Relaxed surfaces of ZnHf3N2 (P63/mmc)

Miller indices refer to the conventional cell with roughly a = 3.2 Å, c = 19.0 Å. A slab's termination, or an adsorbate's site, needn't be the most stable one. Unless it was free, the lattice is the bulk crystal's, which may come from another functional.

A (10-10) slab (24 Hf, 16 N and 8 Zn atoms), relaxed in r2SCAN with the first 24 atoms held:
48
Lattice="3.2109 0 0 0 18.9983 0 0 0 28.9034" pbc="T T F"
N 1.605 1.304 12.134
N 1.605 8.196 12.134
Hf 1.605 12.064 12.134
Hf 1.605 16.434 12.134
Hf 0 0 13.061
Zn 0 4.75 13.061
Hf 0 9.499 13.061
Zn 0 14.249 13.061
Hf 1.605 2.564 13.988
Hf 1.605 6.935 13.988
N 1.605 10.803 13.988
N 1.605 17.695 13.988
N 0 1.304 14.915
N 0 8.196 14.915
Hf 0 12.064 14.915
Hf 0 16.434 14.915
Hf 1.605 0 15.842
Zn 1.605 4.75 15.842
Hf 1.605 9.499 15.842
Zn 1.605 14.249 15.842
Hf 0 2.564 16.769
Hf 0 6.935 16.769
N 0 10.803 16.769
N 0 17.695 16.769
Hf 1.605 2.464 8.611
Hf 1.605 7.035 8.611
Zn 0 4.75 8.903
N 0 1.126 9.273
N 0 8.373 9.273
Hf 1.605 0.02 10.382
Hf 1.605 9.479 10.382
Zn 1.605 4.75 10.932
Hf 0 2.524 11.169
Hf 0 6.976 11.169
N 0 10.901 11.178
N 0 17.596 11.178
N 1.605 1.402 17.726
N 1.605 8.097 17.726
Hf 1.605 12.023 17.735
Hf 1.605 16.475 17.735
Zn 0 14.249 17.972
Hf 0 9.52 18.522
Hf 0 18.978 18.522
N 1.605 10.625 19.63
N 1.605 17.873 19.63
Zn 1.605 14.249 20
Hf 0 11.963 20.293
Hf 0 16.534 20.293

A (10-10) slab with Hf2 beyond the crystal's formula (26 Hf, 16 N and 8 Zn atoms), relaxed in r2SCAN:
50
Lattice="3.2109 0 0 0 18.9983 0 0 0 26.1227" pbc="T T F"
Hf 0 9.554 7.653
Hf 0 18.943 7.653
Hf 1.605 2.451 8.365
Hf 1.605 7.048 8.365
N 1.605 10.929 8.445
N 1.605 17.568 8.445
Zn 0 4.75 8.988
N 0 1.212 9.349
N 0 8.287 9.349
Hf 0 12.064 9.422
Hf 0 16.433 9.422
Hf 1.605 9.532 10.309
Hf 1.605 18.965 10.309
Zn 1.605 14.249 10.354
Zn 1.605 4.75 11.006
Hf 0 2.499 11.121
Hf 0 7 11.121
N 0 10.854 11.234
N 0 17.644 11.234
N 1.605 1.263 12.134
N 1.605 8.236 12.134
Hf 1.605 12.108 12.238
Hf 1.605 16.389 12.238
Zn 0 14.249 13.037
Hf 0 0 13.061
Zn 0 4.75 13.086
Hf 0 9.499 13.061
Hf 1.605 2.609 13.885
Hf 1.605 6.89 13.885
N 1.605 10.762 13.989
N 1.605 17.735 13.989
N 0 1.355 14.889
N 0 8.144 14.889
Hf 0 11.998 15.002
Hf 0 16.499 15.002
Zn 1.605 14.249 15.117
Hf 1.605 0.033 15.813
Zn 1.605 4.75 15.769
Hf 1.605 9.466 15.813
Hf 0 2.565 16.7
Hf 0 6.934 16.7
N 0 10.711 16.774
N 0 17.786 16.774
Zn 0 14.249 17.135
N 1.605 1.43 17.678
N 1.605 8.069 17.678
Hf 1.605 11.95 17.758
Hf 1.605 16.548 17.758
Hf 0 0.055 18.47
Hf 0 9.444 18.47
